Relaxed crystal structures

Mo26Ge (Im-3m), no spin, relaxed in r2SCAN:
{"group": "Im-3m", "cell": {"a": 9.44}, "sites": [["Ge", "2a", 0, 0, 0], ["Mo", "16f", 0.1684, 0.1684, 0.1684], ["Mo", "12e", 0.3317, 0, 0], ["Mo", "24h", 0, 0.3335, 0.3335]]}

YZr15N16 (Im-3m), no spin, relaxed in r2SCAN:
{"group": "Im-3m", "cell": {"a": 9.205}, "sites": [["Y", "2a", 0, 0, 0], ["Zr", "6b", 0, 0.5, 0.5], ["Zr", "24h", 0, 0.2513, 0.2513], ["N", "12e", 0.255, 0, 0], ["N", "12d", 0.25, 0, 0.5], ["N", "8c", 0.25, 0.25, 0.25]]}
